Relaxed surfaces of HfGe (Cmcm)

Miller indices refer to the conventional cell with roughly a = 3.8 Å, b = 10.1 Å, c = 3.8 Å. A slab's termination, or an adsorbate's site, needn't be the most stable one. Unless it was free, the lattice is the bulk crystal's, which may come from another functional.

A (111) slab (12 Ge and 12 Hf atoms), relaxed in r2SCAN:
24
Lattice="5.3511 0 0 -1.3116 5.2155 0 0 0 28.8155" pbc="T T F"
Ge 0.231 5.029 7.333
Hf 1.317 2.452 7.841
Ge 3.914 3.112 7.945
Hf 4.068 0.379 8.277
Ge 0.147 2.103 10.16
Hf 0.016 4.82 10.187
Hf 2.738 2.719 10.746
Ge 3.844 0.215 10.947
Ge -1.096 4.453 12.678
Hf 0.041 1.959 12.868
Hf 1.41 5.1 13.404
Ge 2.563 2.615 13.495
Ge 4.205 1.616 15.32
Hf 4.046 4.346 15.412
Hf 1.375 2.271 15.947
Ge 1.201 4.993 16.137
Ge 2.923 4.015 17.868
Hf 4.029 1.512 18.069
Hf 0.089 4.626 18.629
Ge 1.27 2.127 18.656
Hf 2.699 3.852 20.539
Ge 2.854 1.119 20.87
Hf 0.099 1.778 20.975
Ge -0.126 4.417 21.482

A (010) slab (6 Ge and 6 Hf atoms), relaxed in r2SCAN:
12
Lattice="3.7466 0 0 0 3.858 0 0 0 28.2496" pbc="T T F"
Ge 0 0.965 7.445
Hf 1.873 2.894 7.982
Hf 0 0.965 10.206
Ge 1.873 2.894 10.677
Ge 1.873 0.965 12.541
Hf 0 2.894 13.018
Hf 1.873 0.965 15.232
Ge 0 2.894 15.708
Ge 0 0.965 17.572
Hf 1.873 2.894 18.044
Hf 0 0.965 20.268
Ge 1.873 2.894 20.804

A (112) slab (14 Ge and 14 Hf atoms), relaxed in r2SCAN:
28
Lattice="5.3511 0 0 -2.6232 8.0094 0 0 0 26.3506" pbc="T T F"
Hf 0.186 6.672 7.84
Ge 2.863 7.576 7.79
Ge 0.263 4.081 8.058
Hf 2.79 4.96 8.807
Hf 1.3 1.796 9.25
Ge 3.888 2.575 9.408
Ge -1.144 7.212 10.02
Hf 4.048 0.036 10.377
Hf 0.017 4.87 10.85
Ge 2.536 5.712 11.356
Ge 0.14 2.291 11.651
Hf 2.696 3.078 12.061
Hf -1.295 7.992 12.581
Ge 3.842 0.794 13.029
Ge -1.114 5.357 13.321
Hf 1.4 6.168 13.769
Hf 0.032 3.073 14.289
Ge 2.588 3.86 14.7
Ge 0.192 0.439 14.994
Hf 2.711 1.281 15.5
Hf -1.32 6.115 15.973
Ge 1.248 6.949 16.331
Ge -1.16 3.576 16.943
Hf 1.428 4.355 17.101
Hf -0.062 1.191 17.543
Ge 2.465 2.07 18.293
Hf -0.081 7.489 18.511
Ge 2.593 6.584 18.56

A (113) slab (18 Ge and 18 Hf atoms), relaxed in r2SCAN:
36
Lattice="5.3511 0 0 1.4164 11.2131 0 0 0 26.1264" pbc="T T F"
Ge 1.605 10.284 7.705
Hf 4.27 9.367 7.852
Ge 4.328 6.838 8.426
Hf 1.388 1.391 8.913
Ge 4.051 2.432 8.909
Hf 1.499 7.811 9.052
Hf 5.34 4.765 9.973
Ge 2.581 5.538 9.979
Ge 2.949 10.181 9.96
Hf 5.513 11.105 10.146
Ge 5.499 2.299 11.093
Hf 4.074 7.996 11.088
Hf 2.695 3.189 11.339
Ge 1.234 8.92 11.467
Ge 4.184 5.582 12.266
Hf 1.336 0.145 12.364
Hf 1.409 6.407 12.56
Ge 3.848 1.045 12.664
Ge 2.919 8.84 13.462
Hf 5.359 3.479 13.566
Hf 5.432 9.741 13.763
Ge 2.583 4.304 13.861
Ge 0.182 0.965 14.659
Hf 4.073 6.697 14.787
Hf 2.694 1.889 15.038
Ge 1.268 7.587 15.033
Hf 2.671 9.994 15.98
Ge 4.186 4.348 16.147
Hf 1.427 5.121 16.154
Ge 5.235 10.917 16.167
Hf 5.269 2.075 17.074
Ge 2.717 7.454 17.217
Hf 5.379 8.495 17.213
Ge 2.439 3.048 17.7
Hf 2.497 0.518 18.274
Ge 6.579 10.815 18.421

A (112) slab (14 Ge and 14 Hf atoms), relaxed in r2SCAN:
28
Lattice="5.3511 0 0 -2.6232 8.0094 0 0 0 26.5319" pbc="T T F"
Ge -1.199 7.208 7.399
Hf 1.438 7.852 8.129
Ge 2.65 5.494 8.486
Hf 0.044 4.939 8.667
Ge 0.113 2.251 8.911
Hf 2.687 3.088 9.731
Hf -1.294 7.981 10.096
Ge 3.873 0.805 10.579
Ge -1.199 5.368 10.94
Hf 1.411 6.164 11.288
Hf 0.005 3.017 11.773
Ge 2.502 3.865 12.305
Ge 0.178 0.423 12.573
Hf 2.693 1.231 13.004
Hf -1.276 6.137 13.528
Ge 1.239 6.945 13.959
Ge -1.086 3.503 14.227
Hf 1.411 4.351 14.759
Hf 0.006 1.204 15.244
Ge 2.615 2 15.592
Ge 2.895 6.563 15.953
Hf 0.088 7.397 16.436
Hf -1.27 4.281 16.801
Ge 1.303 5.117 17.621
Hf 1.373 2.43 17.865
Ge 4.117 1.874 18.046
Hf 2.707 7.525 18.403
Ge 2.615 0.16 19.133

A (113) slab (18 Ge and 18 Hf atoms), relaxed in r2SCAN:
36
Lattice="5.3511 0 0 1.4164 11.2131 0 0 0 26.2559" pbc="T T F"
Ge 2.856 10.244 7.427
Hf 5.495 10.935 8.033
Ge 5.357 2.233 8.566
Ge 1.36 8.628 8.675
Hf 4.1 8.144 8.986
Hf 2.708 3.026 9.239
Ge 4.107 5.512 9.611
Hf 1.396 0.15 9.996
Hf 1.337 6.476 10.307
Ge 3.955 0.966 10.357
Hf 5.314 3.455 11.132
Ge 2.841 8.891 11.163
Hf 5.46 9.676 11.396
Ge 2.491 4.359 11.517
Hf 4.055 6.721 12.341
Ge 0.181 0.978 12.381
Hf 2.691 1.845 12.626
Ge 1.228 7.589 12.768
Ge 4.228 4.265 13.488
Hf 2.765 10.008 13.63
Hf 1.401 5.132 13.915
Ge 5.275 10.875 13.875
Ge 2.965 7.494 14.739
Hf 5.347 2.177 14.86
Ge 2.615 2.962 15.093
Hf 5.493 8.399 15.124
Hf 4.119 5.377 15.949
Ge 1.501 10.887 15.899
Hf 2.644 0.49 16.26
Ge 1.349 6.341 16.645
Hf 2.748 8.828 17.017
Hf 1.356 3.71 17.27
Ge 4.096 3.225 17.581
Ge 5.45 9.62 17.69
Hf 5.312 0.919 18.223
Ge 2.6 1.61 18.829
